Relaxed structures: Pmn21 Ag3PS4(010) on C2/c MgGeO3(11-1)

1 cell of Ag3PS4(010) on 1 of MgGeO3(11-1), with [001] along [1-10]; the film is strained by +3.1% and −0.1% in the plane and −1.5% along its normal. The learned potential PET-MAD placed the film on the substrate, for up to three pairs of terminations. DFT then relaxed up to 6 Å on each side of the interface, with the rest of the substrate held and the rest of the film rigid, and the same atoms of each slab alone.

The interface (24 Ag, 20 Ge, 20 Mg, 60 O, 8 P and 32 S atoms), relaxed in r2SCAN+rVV10:
164
Lattice="6.5185 0 0 0.1938 7.7464 0 0 0 60.48" pbc="T T F"
O 1.675 5.554 6.555
O 2.548 3.039 6.705
Mg 4.288 3.779 7.049
O 3.199 0.271 7.101
O 6.071 4.421 7.102
Ge 1.185 3.916 7.276
Ge 2.701 6.548 7.526
O 0.539 2.02 7.958
O 3.965 5.458 8.073
Mg 2.557 1.683 8.227
Mg 5.898 6.151 8.251
O 4.329 2.673 8.715
O 1.448 6.852 8.839
Ge 5.737 1.671 9.043
O 1.731 4.046 9.197
O 5.251 0.046 9.295
Mg 3.77 4.408 9.781
O 5.745 5.102 10.028
O 2.487 1.109 10.33
Ge 0.495 4.007 10.456
Ge 1.959 7.208 10.499
O 6.373 2.364 10.644
O 3.237 6.091 10.894
Mg 5.234 6.796 11.091
O 3.63 3.454 11.504
O 0.617 7.348 11.544
Ge 3.273 1.816 11.786
O 1.028 4.455 12.111
O 4.482 0.651 12.251
Mg 6.456 1.306 12.49
Mg 3.056 4.985 12.658
O 5.03 5.639 12.897
O 1.966 1.836 13.038
Ge 6.24 4.475 13.362
O 5.794 2.845 13.61
O 2.574 6.671 13.651
Mg 4.473 7.275 14.024
O 6.266 0.193 14.254
O 3.165 3.948 14.557
Ge 2.463 2.288 14.72
Ge 1.215 6.828 14.674
O 0.513 5.168 14.837
O 3.736 1.176 15.14
Mg 5.724 1.841 15.37
O 1.104 2.445 15.743
O 4.402 6.271 15.784
Ge 3.957 4.64 16.032
O 1.712 7.279 16.356
O 5.167 3.476 16.497
Mg 0.622 4.131 16.736
Mg 3.547 0.063 16.904
O 5.521 0.718 17.143
O 2.651 4.661 17.284
Ge 0.406 7.3 17.608
O 3.065 1.749 17.897
O 6.479 5.669 17.856
Mg 4.963 2.353 18.27
O 0.432 3.018 18.499
O 3.849 6.773 18.803
Ge 1.706 1.906 18.92
Ge 3.148 5.113 18.966
O 1.004 0.246 19.083
O 4.421 4 19.386
Mg 6.408 4.666 19.616
O 4.893 1.349 20.03
O 1.788 5.27 19.989
Ge 4.641 7.465 20.278
O 2.203 2.357 20.602
O 5.851 6.301 20.743
Mg 1.306 6.955 20.982
Mg 4.231 2.888 21.15
O 6.205 3.542 21.389
O 3.335 7.486 21.529
Ge 0.893 2.384 21.855
O 0.474 0.751 22.1
O 3.75 4.586 22.148
Mg 5.651 5.16 22.529
O 1.107 5.841 22.757
O 4.384 1.856 23.04
Ge 2.378 4.721 23.146
Ge 3.639 0.241 23.193
O 1.688 3.069 23.322
O 5.096 6.857 23.639
Mg 0.583 7.527 23.845
O 2.304 0.302 24.268
O 5.572 4.161 24.331
Ge 5.031 2.544 24.649
O 2.847 5.149 24.841
O 6.36 1.414 25.023
Mg 1.882 2.041 25.297
Mg 4.872 5.74 25.287
O 0.341 6.346 25.672
O 3.771 2.433 25.8
Ge 1.539 5.148 26.074
O 1.071 3.553 26.481
O 4.579 7.255 26.645
Mg 6.207 0.313 26.654
O 1.65 0.839 27.062
Ge 3.074 7.449 27.414
O 2.427 5.795 27.486
Ag 1.653 2.857 28.479
S 5.905 5.61 29.014
S 5.986 1.192 29.102
Ag 1.783 5.495 29.828
S 3.258 7.628 29.82
Ag 5.259 3.408 30.029
P 5.338 7.309 29.98
S 2.721 3.324 30.643
S 5.874 7.254 31.958
Ag 1.925 7.245 32.219
S 6.287 3.39 32.422
P 1.803 3.34 32.489
Ag 4.858 1.491 33.249
Ag 4.884 5.359 33.235
S 2.396 1.641 33.523
S 2.454 5.036 33.51
S 5.751 5.515 35.643
S 5.617 1.163 35.658
Ag 1.538 1.647 35.955
Ag 1.676 5.076 35.954
S 3.091 7.222 36.632
P 5.134 7.217 36.644
Ag 5.228 3.36 36.955
S 2.647 3.325 37.41
S 6.001 7.197 38.509
Ag 2.065 7.233 38.962
P 1.778 3.344 39.275
S 6.255 3.35 39.286
Ag 4.842 1.208 39.961
Ag 4.893 5.518 39.966
S 2.396 1.641 40.275
S 2.454 5.036 40.261
S 5.617 1.163 42.41
S 5.751 5.515 42.394
Ag 1.538 1.647 42.706
Ag 1.676 5.076 42.705
S 3.091 7.222 43.383
P 5.134 7.217 43.395
Ag 5.228 3.36 43.706
S 2.647 3.325 44.161
S 6.001 7.197 45.26
Ag 2.065 7.233 45.713
P 1.778 3.344 46.026
S 6.255 3.35 46.037
Ag 4.842 1.208 46.712
Ag 4.893 5.518 46.717
S 2.396 1.641 47.026
S 2.454 5.036 47.012
S 5.751 5.515 49.146
S 5.617 1.163 49.161
Ag 1.534 1.669 49.494
Ag 1.698 5.108 49.487
S 3.085 7.242 50.132
P 5.136 7.218 50.14
Ag 5.264 3.365 50.554
S 2.619 3.343 50.976
S 6.028 7.187 52.005
Ag 2.199 7.232 52.542
Ag 4.636 1.384 52.947
P 1.784 3.346 52.892
S 6.246 3.375 52.933
Ag 4.617 5.409 52.968
S 2.394 1.66 53.897
S 2.411 5.017 53.919

The slab of C2/c MgGeO3(11-1) alone (20 Ge, 20 Mg and 60 O atoms), relaxed in r2SCAN+rVV10:
100
Lattice="6.5185 0 0 0.1938 7.7464 0 0 0 33.6" pbc="T T F"
O 1.675 5.554 6.529
O 2.548 3.039 6.678
Mg 4.288 3.779 7.022
O 3.199 0.271 7.074
O 6.071 4.421 7.075
Ge 1.185 3.916 7.25
Ge 2.701 6.548 7.499
O 0.539 2.02 7.931
O 3.965 5.458 8.046
Mg 2.557 1.683 8.2
Mg 5.898 6.151 8.225
O 4.329 2.673 8.688
O 1.448 6.852 8.812
Ge 5.737 1.671 9.016
O 1.731 4.046 9.17
O 5.251 0.046 9.268
Mg 3.77 4.408 9.754
O 5.745 5.102 10.002
O 2.487 1.109 10.303
Ge 0.495 4.007 10.43
Ge 1.959 7.208 10.472
O 6.373 2.364 10.617
O 3.237 6.091 10.868
Mg 5.234 6.796 11.065
O 3.63 3.454 11.477
O 0.617 7.348 11.517
Ge 3.273 1.816 11.759
O 1.028 4.455 12.084
O 4.482 0.651 12.225
Mg 6.456 1.306 12.464
Mg 3.056 4.985 12.631
O 5.03 5.639 12.87
O 1.966 1.836 13.011
Ge 6.24 4.475 13.336
O 5.794 2.845 13.584
O 2.574 6.671 13.624
Mg 4.473 7.275 13.997
O 6.266 0.193 14.227
O 3.165 3.948 14.531
Ge 1.215 6.828 14.647
Ge 2.463 2.288 14.693
O 0.513 5.168 14.81
O 3.736 1.176 15.114
Mg 5.724 1.841 15.344
O 1.104 2.445 15.716
O 4.402 6.271 15.757
Ge 3.957 4.64 16.005
O 1.712 7.279 16.33
O 5.167 3.476 16.471
Mg 0.622 4.131 16.709
Mg 3.547 0.063 16.877
O 5.521 0.718 17.116
O 2.651 4.661 17.257
Ge 0.406 7.3 17.581
O 6.479 5.669 17.829
O 3.065 1.749 17.87
Mg 4.963 2.353 18.243
O 0.432 3.018 18.473
O 3.849 6.773 18.776
Ge 1.706 1.906 18.893
Ge 3.148 5.113 18.939
O 1.004 0.246 19.056
O 4.421 4 19.36
Mg 6.408 4.666 19.589
O 4.893 1.349 20.003
O 1.788 5.27 19.962
Ge 4.641 7.465 20.251
O 2.203 2.357 20.576
O 5.851 6.301 20.716
Mg 1.306 6.955 20.955
Mg 4.231 2.888 21.123
O 6.205 3.542 21.362
O 3.335 7.486 21.503
Ge 0.913 2.411 21.841
O 0.563 0.763 22.114
O 3.754 4.597 22.073
Mg 5.655 5.156 22.518
O 1.134 5.864 22.721
O 4.322 1.839 22.967
Ge 2.418 4.755 23.124
Ge 3.676 0.198 23.156
O 1.689 3.11 23.298
O 5.142 6.851 23.581
Mg 0.594 7.553 23.831
O 5.455 4.161 24.311
O 2.442 0.151 24.418
Ge 4.952 2.538 24.568
O 2.922 5.1 24.788
O 6.363 1.538 24.899
Mg 1.614 2.531 25.401
Mg 4.999 5.801 25.356
O 0.407 6.499 25.535
O 3.634 2.2 25.652
Ge 1.661 5.404 26.1
Ge 2.978 0.28 26.335
O 0.974 3.936 26.533
O 4.809 7.527 26.497
Mg 6.397 0.432 26.573
O 1.626 1.173 26.909
O 2.676 6.402 27.074

The strained slab of Pmn21 Ag3PS4(010) alone (24 Ag, 8 P and 32 S atoms), relaxed in r2SCAN+rVV10:
64
Lattice="6.5185 0 0 0.1938 7.7464 0 0 0 38.4" pbc="T T F"
S 5.58 1.164 6.647
S 5.753 5.546 6.643
Ag 1.288 1.506 7.58
Ag 1.474 5.26 7.585
S 3.093 7.24 7.637
P 5.158 7.23 7.67
Ag 5.373 3.383 7.968
S 2.7 3.318 8.523
S 5.976 7.216 9.589
Ag 2.072 7.234 9.999
P 1.812 3.342 10.389
S 6.278 3.364 10.386
Ag 4.884 1.271 11.06
Ag 4.92 5.503 11.056
S 2.419 1.64 11.387
S 2.478 5.035 11.373
S 5.64 1.161 13.522
S 5.774 5.513 13.506
Ag 1.561 1.646 13.818
Ag 1.699 5.075 13.817
S 3.115 7.22 14.495
P 5.157 7.215 14.507
Ag 5.251 3.358 14.819
S 2.67 3.324 15.273
S 6.024 7.195 16.372
Ag 2.088 7.231 16.825
P 1.802 3.342 17.138
S 6.278 3.348 17.149
Ag 4.865 1.206 17.824
Ag 4.916 5.517 17.829
S 2.419 1.64 18.138
S 2.478 5.035 18.124
S 5.64 1.161 20.273
S 5.774 5.513 20.258
Ag 1.561 1.646 20.569
Ag 1.699 5.075 20.569
S 3.115 7.22 21.247
P 5.157 7.215 21.258
Ag 5.251 3.358 21.57
S 2.67 3.324 22.024
S 6.024 7.195 23.124
Ag 2.088 7.231 23.577
P 1.802 3.342 23.89
S 6.278 3.348 23.901
Ag 4.865 1.206 24.575
Ag 4.916 5.517 24.58
S 2.419 1.64 24.889
S 2.478 5.035 24.875
S 5.64 1.161 27.024
S 5.774 5.513 27.009
Ag 1.557 1.668 27.357
Ag 1.721 5.107 27.35
S 3.108 7.241 27.996
P 5.159 7.216 28.004
Ag 5.288 3.363 28.417
S 2.642 3.341 28.84
S 6.051 7.185 29.869
Ag 2.222 7.23 30.405
Ag 4.659 1.382 30.81
P 1.807 3.345 30.755
S 6.269 3.373 30.797
Ag 4.641 5.407 30.832
S 2.417 1.658 31.761
S 2.434 5.015 31.783
